Relaxed point defects in Cs2Cd3TeS3 (Pna21)

Each is one defect in a periodic cell, named by the atoms that it adds and removes. Nearby atoms may have rearranged, and its site needn't be the most stable one. Unless it was free, the lattice is the bulk crystal's, which may come from another functional.

Li in place of one Cd atom (Cd23Cs16LiS24Te8, charge -1), relaxed in r2SCAN+rVV10:
72
Lattice="0 0 -12.7709 0 12.0657 -6.3855 14.6078 0 0" pbc="T T T"
Cs 0.055 10.366 -17.657
S 5.173 10.593 -17.372
S 9.387 10.767 -17.322
Cd 3.545 9.143 -16.076
Cd 10.827 9.051 -16.069
S 9.458 7.457 -14.569
S 2.114 10.631 -14.592
Cs 7.238 4.291 -14.478
Te 5.277 7.519 -14.508
Te 12.575 10.595 -14.499
Cs 0.202 7.515 -14.29
Cs 7.408 10.647 -14.327
S 2.182 4.619 -14.183
S 12.521 4.727 -14.121
Cd 3.713 3.003 -12.861
Cd 11.062 3.015 -12.876
Cd 3.678 11.628 -12.917
Cd 10.983 6.52 -12.789
Cd 3.577 6.316 -12.693
Cd 10.862 11.783 -12.683
S 12.441 1.428 -11.382
S 5.144 4.62 -11.404
Te 9.304 4.553 -11.305
Cs 7.33 7.785 -11.307
Cs 0.085 10.351 -11.306
Te 2.102 1.447 -11.227
Cs 14.473 4.548 -11.101
Cs 7.013 1.469 -11.033
S 12.424 7.47 -10.97
S 5.065 10.632 -11.028
S 2.083 7.328 -10.922
S 9.381 10.762 -10.914
Cd 3.546 9.054 -9.69
Cd 10.846 9.052 -9.681
Cd 10.919 0.498 -9.602
Cd 3.628 5.519 -9.607
Li 3.77 0.114 -9.477
Cd 11.029 5.75 -9.497
S 9.465 7.462 -8.189
S 2.191 10.625 -8.154
Cs 0.049 1.683 -8.093
Cs 7.249 4.274 -8.085
Te 5.307 7.482 -8.148
Te 12.608 10.599 -8.129
Cs 0.184 7.496 -7.887
Cs 7.412 10.639 -7.86
S 5.179 1.296 -7.802
S 9.486 1.442 -7.775
S 2.189 4.607 -7.77
S 12.527 4.725 -7.739
Cd 3.794 2.99 -6.533
Cd 11.08 3.01 -6.494
Cd 10.979 6.519 -6.407
Cd 3.589 6.316 -6.308
Cd 3.672 11.605 -6.312
Cd 10.884 11.785 -6.309
S 12.451 1.419 -5.004
S 5.146 4.612 -5.005
Te 2.027 1.505 -4.9
Te 9.316 4.55 -4.923
Cs 7.313 7.754 -4.905
Cs 7.087 1.445 -4.741
Cs 14.462 4.588 -4.694
S 2.108 7.365 -4.557
S 12.413 7.476 -4.585
Cd 10.933 0.501 -3.216
Cd 3.63 5.574 -3.228
Cd 3.719 0.261 -3.101
Cd 11.025 5.754 -3.107
Cs 0.028 1.713 -1.658
S 5.209 1.33 -1.368
S 9.49 1.438 -1.395

Li in place of one Cd atom (Cd23Cs16LiS24Te8, charge +1), loosely relaxed in r2SCAN+rVV10:
72
Lattice="0 0 -12.7709 0 12.0657 -6.3855 14.6078 0 0" pbc="T T T"
Cs 0.132 10.408 -17.695
S 5.156 10.615 -17.279
S 9.425 10.757 -17.336
Cd 10.861 9.05 -16.083
Cd 3.559 9.022 -15.983
S 2.154 10.764 -14.698
Cs 7.326 4.295 -14.57
S 9.433 7.48 -14.608
Te 12.624 10.603 -14.537
Cs 0.069 7.463 -14.401
S 2.034 4.524 -14.306
Te 5.161 7.387 -14.274
Cs 7.453 10.602 -14.316
S 12.461 4.735 -14.101
Li 3.741 2.972 -13.672
Cd 11.028 3.022 -12.843
Cd 10.92 6.533 -12.807
Cd 3.628 11.592 -12.798
Cd 3.228 6.102 -12.712
Cd 10.914 11.783 -12.701
S 12.503 1.462 -11.376
S 4.361 3.861 -11.272
Te 9.202 4.584 -11.324
Cs 7.465 7.915 -11.308
Cs 0.003 10.307 -11.296
Cs 7.217 1.408 -11.171
Te 2.586 2.151 -11.195
Cs 14.271 4.615 -11.055
S 12.345 7.476 -10.978
S 5.062 10.554 -11.026
S 2.001 7.308 -10.868
S 9.439 10.792 -10.91
Cd 10.97 0.483 -9.611
Cd 3.524 9.043 -9.645
Cd 10.861 9.073 -9.634
Cd 3.842 0.302 -9.47
Cd 3.435 5.567 -9.517
Cd 10.93 5.774 -9.495
Te 5.325 7.357 -8.258
S 9.443 7.493 -8.157
Cs 14.582 1.754 -8.076
Te 12.653 10.605 -8.117
Cs 7.306 4.213 -8.017
S 2.257 10.674 -8.033
Cs 7.541 10.546 -7.893
S 9.509 1.41 -7.797
S 12.468 4.731 -7.777
Cs 0.112 7.467 -7.816
S 5.246 1.322 -7.655
S 2.118 4.579 -7.639
Cd 11.075 2.994 -6.508
Cd 3.971 11.628 -6.454
Cd 3.755 3.008 -6.411
Cd 10.977 6.524 -6.405
Cd 3.62 6.317 -6.299
Cd 10.939 11.785 -6.299
S 12.484 1.431 -5.015
S 5.152 4.619 -4.958
Te 1.993 1.429 -4.873
Te 9.335 4.544 -4.946
Cs 7.282 7.713 -4.847
Cs 7.171 1.4 -4.675
Cs 14.434 4.566 -4.696
S 2.132 7.4 -4.575
S 12.441 7.477 -4.601
Cd 10.982 0.519 -3.214
Cd 3.568 5.547 -3.228
Cd 3.774 0.239 -3.135
Cd 11.025 5.769 -3.126
Cs 14.557 1.736 -1.648
S 5.322 1.275 -1.442
S 9.522 1.418 -1.383

Li in place of one Cd atom (Cd23Cs16LiS24Te8, atomic moments summing to 0.6 μB), relaxed in r2SCAN+rVV10:
72
Lattice="0 0 -12.7709 0 12.0657 -6.3855 14.6078 0 0" pbc="T T T"
Cs 0.187 10.507 -17.694
S 5.122 10.629 -17.318
S 9.403 10.762 -17.334
Cd 10.862 9.058 -16.093
Cd 3.567 9.04 -16.011
S 9.443 7.484 -14.607
S 2.148 10.702 -14.634
Cs 7.268 4.299 -14.533
Te 12.626 10.604 -14.539
S 2.067 4.524 -14.289
Te 5.183 7.434 -14.331
Cs 0.158 7.472 -14.344
Cs 7.425 10.608 -14.331
S 12.473 4.738 -14.116
Li 3.755 2.99 -13.47
Cd 11.029 3.028 -12.864
Cd 10.937 6.536 -12.81
Cd 3.642 11.569 -12.786
Cd 3.397 6.03 -12.668
Cd 10.909 11.77 -12.703
S 12.465 1.463 -11.379
Te 2.367 1.864 -11.292
S 4.663 4.117 -11.334
Te 9.228 4.581 -11.327
Cs 7.409 7.864 -11.298
Cs 0.026 10.293 -11.29
Cs 7.124 1.446 -11.174
Cs 14.356 4.604 -11.089
S 12.365 7.468 -10.975
S 5.084 10.545 -11.015
S 2.042 7.294 -10.892
S 9.429 10.775 -10.915
Cd 3.523 9.012 -9.661
Cd 10.943 0.488 -9.608
Cd 10.86 9.064 -9.641
Cd 3.769 0.303 -9.473
Cd 3.514 5.502 -9.547
Cd 10.959 5.756 -9.499
Te 5.317 7.398 -8.203
S 9.451 7.48 -8.169
Cs 0.009 1.741 -8.116
Cs 7.259 4.223 -8.061
S 2.239 10.64 -8.079
Te 12.635 10.603 -8.104
Cs 7.477 10.565 -7.871
S 9.496 1.412 -7.783
S 12.487 4.725 -7.768
Cs 0.15 7.486 -7.82
S 5.213 1.309 -7.663
S 2.135 4.59 -7.656
Cd 11.069 3.002 -6.503
Cd 3.742 3.009 -6.408
Cd 10.978 6.52 -6.406
Cd 3.819 11.754 -6.411
Cd 3.607 6.328 -6.294
Cd 10.913 11.789 -6.302
S 12.473 1.424 -5.02
S 5.141 4.619 -4.959
Te 1.991 1.421 -4.886
Te 9.315 4.547 -4.935
Cs 7.267 7.719 -4.843
Cs 7.147 1.404 -4.665
Cs 14.457 4.565 -4.678
S 2.113 7.406 -4.572
S 12.439 7.479 -4.603
Cd 10.975 0.511 -3.216
Cd 3.569 5.556 -3.214
Cd 3.763 0.221 -3.128
Cd 11.021 5.768 -3.132
Cs 14.596 1.717 -1.636
S 5.296 1.295 -1.459
S 9.509 1.424 -1.396
